Relaxed structures from a DFT study of an N dangling bond (backed by two Si) near the interface of Si3N4 on the polar faces of Al0.25Ga0.75N

They can include metastable forms and reference structures, such as a clean host or a free molecule. Learned potentials proposed many of the starting structures, and made any amorphous part.

A periodic cell (Al40Ga110H41N292Si100, charge -1), relaxed in HSE06:
583
Lattice="11.0371 11.4701 0 -11.9201 11.4701 0 -0.3003 -0.2072 23.7841" pbc="T T T"
H -4.167 10.317 0.021
H 7.286 10.326 0.019
N 0.035 6.636 0.531
N -1.722 12.676 0.484
N 9.755 12.674 0.474
N -0.404 18.104 0.534
N -2.307 4.41 0.68
N -2.749 15.883 0.682
N 0.748 3.528 0.832
N 2.121 8.905 0.844
N -0.915 9.688 0.824
N -7.176 11.08 0.768
N 4.304 11.079 0.769
N -4.928 13.454 0.806
N 6.55 13.455 0.809
N -8.091 14.189 0.829
N 3.392 14.189 0.834
N 0.31 14.997 0.84
N -5.832 16.5 0.763
N 5.645 16.501 0.762
N 1.679 20.374 0.845
N -1.359 21.155 0.827
N -3.176 7.377 0.92
N -6.236 8.046 0.915
N 5.242 8.045 0.914
N -3.617 18.846 0.919
N 3.098 5.81 0.969
N -4.007 10.424 1.01
N 7.469 10.425 1.006
N -10.286 11.89 0.961
N 1.196 11.893 0.978
N 2.657 17.28 0.971
Ga -3.17 13.966 1.237
Ga 8.302 13.972 1.24
Ga -1.34 7.865 1.324
Al -2.225 10.976 1.316
Al 9.249 10.974 1.315
Ga -1.781 19.329 1.33
Al 0.403 1.685 1.351
Ga -0.528 4.881 1.388
Ga -3.647 5.578 1.436
Ga 1.782 7.056 1.366
Al 0.837 10.194 1.422
Ga -5.383 11.746 1.417
Ga 6.091 11.747 1.418
Ga -8.557 12.368 1.431
Ga 2.926 12.367 1.434
Al -0.039 13.154 1.358
Ga -6.234 14.665 1.393
Ga 5.244 14.666 1.394
Ga -0.97 16.344 1.392
Ga -4.088 17.046 1.44
Ga 1.343 18.524 1.373
Al 0.395 21.663 1.422
Ga 2.575 4.097 1.453
Al 4.763 6.272 1.451
Ga -4.491 8.635 1.543
Ga 6.986 8.635 1.541
Ga -7.579 9.334 1.492
Ga 3.898 9.334 1.491
Ga 2.135 15.565 1.456
Al 4.322 17.742 1.452
N -2.251 10.94 3.237
N 9.226 10.94 3.234
N 0.356 1.76 3.27
N -2.687 2.518 3.253
N -0.516 4.85 3.304
N -1.378 7.845 3.29
N 0.86 10.076 3.332
N -0.086 13.231 3.277
N -3.129 13.988 3.253
N -0.958 16.32 3.308
N -1.82 19.314 3.292
N 0.418 21.548 3.33
N 2.573 4.056 3.402
N -3.654 5.55 3.363
N -6.652 6.332 3.375
N 4.826 6.332 3.373
N 1.731 7.116 3.369
N -7.583 9.324 3.419
N 3.896 9.323 3.42
N -5.395 11.676 3.369
N 6.084 11.677 3.37
N -8.427 12.428 3.38
N 3.054 12.428 3.385
N -6.261 14.795 3.355
N 5.219 14.796 3.357
N 2.132 15.527 3.405
N -4.096 17.02 3.366
N 1.289 18.586 3.372
N -4.532 8.617 3.453
N 6.947 8.616 3.451
Ga -2.277 4.29 3.946
Al 3.04 5.832 3.912
Ga -0.933 9.649 3.929
Ga -10.235 11.921 3.91
Ga 1.245 11.92 3.909
Ga -1.824 12.715 3.941
Ga 9.655 12.715 3.938
Ga -4.923 13.485 3.921
Ga 6.555 13.485 3.921
Ga -2.719 15.758 3.948
Al 2.599 17.301 3.914
Ga -1.376 21.119 3.928
Ga 0.801 3.525 3.96
Ga -0.035 6.612 3.987
Ga -3.148 7.345 3.973
Al -6.264 8.081 4.012
Al 5.215 8.081 4.012
Al 2.138 8.855 3.995
Ga -4.025 10.438 3.967
Ga 7.452 10.437 3.966
Ga -7.134 11.146 4.032
Ga 4.344 11.145 4.033
Ga -8.018 14.228 3.985
Ga 3.461 14.228 3.987
Ga 0.36 14.994 3.964
Al -5.833 16.528 3.972
Al 5.647 16.529 3.972
Ga -0.477 18.08 3.991
Ga -3.591 18.814 3.975
Al 1.696 20.326 3.995
N 2.999 5.844 5.844
N 2.557 17.314 5.845
N -1.382 1.227 5.892
N 0.774 3.545 5.917
N -2.227 4.301 5.898
N -0.032 6.559 5.939
N -3.144 7.361 5.911
N -6.287 8.13 5.892
N 5.192 8.129 5.892
N -9.315 8.853 5.897
N 2.164 8.852 5.898
N -0.944 9.651 5.882
N -4.056 10.456 5.92
N 7.423 10.455 5.92
N -10.227 11.932 5.888
N 1.253 11.931 5.888
N -1.824 12.697 5.895
N -4.933 13.429 5.898
N 6.546 13.429 5.897
N -8.026 14.221 5.928
N 3.453 14.221 5.93
N 0.332 15.015 5.92
N -2.669 15.77 5.9
N -5.813 16.513 5.858
N 5.666 16.514 5.858
N -0.474 18.029 5.942
N -3.585 18.831 5.913
N -1.386 21.121 5.881
N -7.111 11.13 5.984
N 4.369 11.129 5.985
Ga -2.717 2.499 6.508
Ga 2.568 4.053 6.518
Al -0.496 4.802 6.52
Ga -3.605 5.559 6.494
Ga -6.706 6.32 6.512
Ga 4.773 6.32 6.512
Al 1.722 7.094 6.487
Ga -1.366 7.874 6.532
Ga -4.503 8.645 6.502
Ga 6.975 8.645 6.503
Al -7.585 9.365 6.521
Al 3.894 9.364 6.522
Ga -10.648 10.147 6.544
Ga 0.831 10.147 6.545
Ga -2.268 10.916 6.543
Ga 9.21 10.917 6.541
Al -5.372 11.684 6.529
Al 6.106 11.684 6.529
Ga -3.159 13.968 6.511
Ga -6.252 14.728 6.53
Ga 5.227 14.729 6.53
Ga 2.127 15.522 6.519
Al -0.938 16.271 6.522
Ga -4.047 17.028 6.496
Al 1.28 18.564 6.488
Ga -1.808 19.344 6.532
Ga 0.385 1.739 6.553
Ga -8.468 12.435 6.56
Ga 3.01 12.434 6.561
Ga -0.056 13.207 6.554
N -0.487 4.79 8.416
N -3.652 5.552 8.43
N 1.726 7.094 8.379
N -4.534 8.626 8.447
N 6.946 8.625 8.447
N -7.557 9.328 8.411
N 3.922 9.327 8.412
N -5.383 11.685 8.434
N 6.096 11.686 8.434
N -0.93 16.259 8.418
N -4.093 17.022 8.432
N 1.284 18.564 8.379
N 0.416 1.7 8.524
N -2.722 2.501 8.45
N 2.611 4.007 8.479
N -6.653 6.314 8.472
N 4.826 6.314 8.473
N -1.373 7.91 8.473
N -10.634 10.189 8.517
N 0.845 10.188 8.518
N -2.268 10.912 8.495
N 9.211 10.913 8.493
N -8.498 12.47 8.523
N 2.981 12.469 8.524
N -0.025 13.168 8.526
N -3.163 13.97 8.453
N -6.289 14.753 8.489
N 5.19 14.753 8.488
N 2.169 15.477 8.48
N -1.815 19.379 8.474
Ga -2.28 4.309 9.025
Al -5.373 5.031 9.049
Ga -0.039 6.602 9.024
Ga -3.166 7.358 9.014
Al -6.257 8.088 9.026
Al 5.223 8.088 9.027
Ga -2.722 15.778 9.029
Ga -0.481 18.071 9.024
Ga -3.607 18.827 9.015
Ga -1.391 1.235 9.105
Ga 0.843 3.515 9.128
Ga 3.021 5.814 9.09
Ga -9.326 8.856 9.107
Ga 2.154 8.856 9.11
Ga -4.052 10.407 9.086
Ga 7.427 10.408 9.084
Ga -7.168 11.132 9.063
Ga 4.311 11.132 9.063
Ga -1.833 12.703 9.108
Ga -4.94 13.468 9.091
Ga 6.539 13.469 9.09
Al -8.023 14.228 9.101
Al 3.456 14.226 9.101
Ga 0.402 14.983 9.129
Al -5.814 16.501 9.05
Ga 2.579 17.283 9.089
Ga -0.919 9.692 9.193
Al -10.204 11.922 9.163
Al 1.275 11.92 9.166
Ga -1.362 21.162 9.19
N -2.282 4.311 10.947
N -5.352 4.997 10.941
N -0.018 6.64 10.947
N -3.138 7.378 10.921
N -6.27 8.082 10.913
N 5.212 8.082 10.914
N -5.792 16.467 10.944
N -0.46 18.107 10.947
N -3.577 18.846 10.923
N -1.411 1.294 11.048
N 2.964 5.84 11.036
N -4.049 10.408 11.049
N 7.431 10.409 11.047
N -7.213 11.044 11.003
N 4.267 11.044 11.003
N -8.018 14.234 11.001
N 3.461 14.232 11
N -2.724 15.779 10.952
N 2.522 17.309 11.035
N 0.82 3.496 11.124
N -9.303 8.804 11.074
N 2.178 8.804 11.077
N -10.237 11.919 11.083
N 1.244 11.916 11.086
N -1.853 12.761 11.051
N -4.883 13.448 11.061
N 6.597 13.45 11.059
N 0.378 14.963 11.125
N -0.921 9.751 11.211
N -1.365 21.221 11.209
Ga -0.511 4.864 11.527
Ga -0.951 16.331 11.528
Al 0.353 1.707 11.643
Al -2.692 2.578 11.575
Ga -3.618 5.616 11.579
Ga -6.697 6.268 11.557
Ga 4.783 6.269 11.558
Ga -1.383 7.896 11.604
Ga -4.498 8.591 11.563
Ga 6.984 8.591 11.563
Al -7.554 9.261 11.6
Al 3.927 9.261 11.602
Ga -5.456 11.635 11.595
Ga 6.024 11.637 11.593
Al -0.088 13.173 11.645
Al -3.133 14.045 11.579
Ga -6.252 14.696 11.63
Ga 5.227 14.696 11.629
Ga -4.059 17.085 11.585
Ga -1.822 19.365 11.604
Al 1.667 7.071 11.678
Ga -8.449 12.433 11.702
Ga 3.031 12.432 11.704
Al 1.226 18.539 11.675
Ga 2.604 4.057 11.784
Ga -2.347 11.023 11.761
Ga 9.131 11.027 11.756
Ga 2.162 15.524 11.782
Ga -10.538 10.115 11.866
Ga 0.944 10.113 11.878
H 0.239 1.506 13.221
H -0.201 12.971 13.222
H -8.234 12.581 13.281
H 3.25 12.582 13.282
N -2.531 2.946 13.379
N -4.51 8.268 13.445
N 6.981 8.269 13.446
N -5.821 11.498 13.427
N 5.662 11.501 13.426
N -2.974 14.409 13.384
N -0.683 5.199 13.451
N -3.405 5.76 13.491
N -6.474 6.099 13.453
N 5.012 6.1 13.453
N 1.385 7.155 13.548
N -1.499 7.807 13.493
N 4.058 8.685 13.55
N -1.121 16.662 13.454
N -3.84 17.23 13.498
N 0.945 18.625 13.546
N -1.932 19.275 13.494
N -7.43 8.686 13.55
N 2.949 4.281 13.66
N -6.347 14.606 13.733
N 5.132 14.609 13.731
N 2.506 15.746 13.657
N -9.913 9.831 13.814
N 1.571 9.828 13.821
N -2.894 11.466 13.812
N 8.587 11.477 13.802
H -0.019 4.535 13.877
Si -2.325 4.565 13.929
H -7.222 9.617 13.944
H 4.261 9.615 13.946
H -5.377 14.863 13.945
H 6.101 14.868 13.943
Si -2.763 16.028 13.933
H -0.458 15.996 13.88
Si -3.095 7.403 14.007
Si -6 7.61 14.04
Si 5.489 7.611 14.04
Si -3.527 18.874 14.009
Si -0.222 6.841 14.119
Si -0.659 18.303 14.117
Si -7.371 16.122 14.217
Si 4.104 16.119 14.217
H 0.456 2.654 14.31
Si 2.382 8.342 14.32
H 0.016 14.105 14.315
Si 1.933 19.816 14.314
H -2.155 10.974 14.369
H 9.325 10.986 14.357
Si -4.52 11.191 14.492
Si 6.965 11.199 14.488
Si -6.299 12.825 14.464
Si 5.18 12.827 14.463
Si -3.068 13.19 14.572
Si 8.41 13.201 14.566
N 0.557 3.398 15.009
N 0.115 14.856 15.006
Si 2.174 3.917 15.131
Si -10.582 10.608 15.111
Si 0.894 10.591 15.128
Si 1.733 15.372 15.126
N -4.648 12.857 15.154
N 6.833 12.864 15.15
N -10.39 12.279 15.381
N 1.086 12.264 15.387
N -0.803 10.639 15.546
N -1.248 22.13 15.53
N -2.272 4.318 15.595
N -2.708 15.778 15.598
N -5.805 7.656 15.748
N 5.697 7.657 15.747
N -3.035 7.839 15.708
N -8.552 14.221 15.708
N 2.929 14.213 15.703
N -3.455 19.323 15.713
N -1.369 1.846 15.763
N -4.899 10.176 15.784
N 6.603 10.186 15.786
N -7.258 11.951 15.771
N 4.229 11.956 15.768
N -1.811 13.3 15.768
N -0.398 6.793 15.865
N -7.222 16.31 15.946
N 4.253 16.307 15.947
N -0.831 18.253 15.867
Si -0.857 3.468 16.029
N -8.681 8.049 16.004
N 2.818 8.04 16.001
Si -1.296 14.919 16.03
Si -0.092 0.815 16.138
Si -8.894 12.661 16.145
Si 2.582 12.652 16.143
H -2.437 5.108 16.203
Si -0.54 12.259 16.159
H -2.873 16.565 16.21
N 1.941 5.264 16.259
Si -4.455 8.585 16.291
Si 7.038 8.594 16.291
N 1.5 16.723 16.252
Si -7.116 7.932 16.746
Si 4.381 7.936 16.74
N -10.202 10.025 16.747
Si -1.69 7.592 16.751
N 1.284 9.999 16.757
Si -6.212 10.867 16.78
Si 5.28 10.877 16.775
Si -7.39 14.823 16.845
Si 4.088 14.816 16.843
Si -2.116 19.048 16.751
H -5.508 13.534 16.93
H 5.983 13.543 16.94
Si 0.484 5.772 17.013
Si 0.045 17.213 17.009
Si 3.438 5.408 17.057
Si 2.991 16.863 17.059
Si -0.814 21.673 17.15
Si -0.366 10.18 17.181
Si -8.978 9.164 17.446
N -7.248 9.58 17.373
N 4.257 9.585 17.352
N -0.408 4.225 17.469
Si 2.524 9.161 17.461
N -0.851 15.678 17.472
N -6.236 13.837 17.582
N 5.248 13.842 17.584
H -4.67 6.04 17.689
H -5.104 17.511 17.697
N -1.234 8.914 17.778
N -9.331 12.841 17.789
N 2.149 12.83 17.785
N -1.624 20.386 17.787
N -0.146 0.319 17.859
N -2.083 6.427 17.939
N 4.073 6.707 17.946
N -0.578 11.777 17.867
N -2.517 17.897 17.943
N -4.421 8.769 18.002
N 7.081 8.774 18.005
N -5.087 11.59 18.029
N 6.398 11.603 18.034
N 3.603 18.176 17.951
N 3.493 4.017 18.061
N 3.05 15.476 18.061
H -9.885 12.102 18.196
H 1.58 12.099 18.185
N 0.591 6.778 18.441
N 0.159 18.215 18.44
H -3.116 13.573 18.484
Si -3.552 5.997 18.648
H 8.281 13.634 18.585
Si -4.107 10.363 18.73
Si 7.36 10.369 18.733
Si -3.986 17.454 18.653
Si -9.253 14.216 18.799
Si 2.243 14.192 18.807
Si -1.414 3.909 18.907
Si -1.849 15.336 18.919
N -1.822 2.223 18.976
Si -6.014 12.751 19.008
Si 5.442 12.761 19.02
N -2.24 13.655 18.992
N -3.122 4.437 19.205
Si -0.923 6.544 19.234
N -9.379 8.85 19.182
N 2.216 8.839 19.18
N -3.558 15.891 19.204
Si -1.352 17.975 19.23
Si -1.119 0.693 19.273
N 8.975 10.679 19.349
Si -1.524 12.112 19.321
N -2.521 10.672 19.352
Si -1.332 9.317 19.521
Si -1.817 20.77 19.487
Si -4.99 8.127 19.564
Si 6.503 8.127 19.57
Si 4.264 6.291 19.67
Si 3.827 17.752 19.674
N 1.293 3.047 19.824
Si 1.597 7.31 19.785
N -6.949 11.416 19.809
N 4.547 11.398 19.814
N 0.89 14.503 19.849
Si 1.158 18.738 19.787
N -0.547 5 19.929
N 3.424 13.743 19.948
N -0.982 16.442 19.935
N -8.121 13.779 19.989
N -6.5 16.381 20.031
N 4.977 16.377 20.032
N 2.551 5.881 20.115
N -4.007 6.854 20.096
N -6.598 7.931 20.119
N 4.902 7.924 20.129
N 2.12 17.338 20.129
N -4.419 18.33 20.098
N -1.619 7.779 20.18
N -4.852 9.756 20.166
N 6.642 9.753 20.171
N -5.532 13.956 20.225
N 5.973 13.96 20.234
N -2.022 19.244 20.168
Si -4.373 4.065 20.297
N 0.011 9.845 20.296
N 1.709 11.814 20.347
Si -4.815 15.521 20.295
Si -9.767 10.07 20.421
Si 1.648 10.082 20.393
N -9.789 11.798 20.356
N -0.474 21.365 20.439
Si 1.124 4.686 20.461
Si 0.694 16.125 20.473
Si -6.699 9.747 20.649
Si -7.03 14.845 20.611
Si 4.463 14.833 20.615
Si 4.761 9.735 20.652
Si -8.156 12.213 20.652
Si 3.332 12.186 20.657
Si 1.124 1.613 20.901
Si 0.682 13.047 20.922
H -0.831 22.181 20.95
N -0.492 0.941 20.998
N -0.933 12.431 21.013
Si -2.811 7.373 21.317
H 0.155 8.254 21.32
Si -3.229 18.844 21.317
H -0.296 19.693 21.35
N 0.684 7.378 21.401
N 0.252 18.835 21.401
N -8.347 9.896 21.516
N 3.128 9.91 21.512
Si -4.222 10.085 21.764
Si 7.253 10.086 21.768
N -4.139 4.332 22.039
N -3.541 11.732 22.036
N 7.932 11.743 22.021
N -4.573 15.791 22.035
N 0.767 4.84 22.18
N -1.945 6.029 22.218
N -3.331 8.715 22.195
N 8.198 8.739 22.178
N 0.335 16.3 22.188
N -2.376 17.499 22.214
N 5.527 10.142 22.257
N -5.956 10.156 22.252
H 7.123 12.298 22.314
N -7.862 12.415 22.331
N 3.634 12.418 22.335
N -7.413 15.118 22.27
N 4.058 15.116 22.267
Si -1.671 1.257 22.372
N 1.662 2.305 22.394
N -1.377 3.037 22.384
H -6.029 6.145 22.396
H 5.468 6.143 22.395
H -4.34 12.28 22.369
Si -2.091 12.711 22.36
N 1.225 13.764 22.408
N -1.814 14.507 22.399
Si -0.178 6.253 22.479
Si -0.611 17.707 22.49
Si -2.527 4.411 22.689
Si -2.961 15.871 22.69
Si -7.432 10.833 22.799
Si 4.04 10.825 22.796
Si -6.156 16.222 22.789
Si 5.312 16.225 22.788
Si 0.363 3.36 22.889
Si -8.504 13.889 22.891
Si 2.975 13.881 22.895
Si -0.075 14.817 22.897
H 1.885 8.693 23.607
H -1.242 9.477 23.584
H 1.447 20.155 23.61
H -1.708 20.929 23.589
H -3.532 7.348 23.695
H -6.503 7.891 23.68
H 4.972 7.893 23.679
H -3.969 18.804 23.694
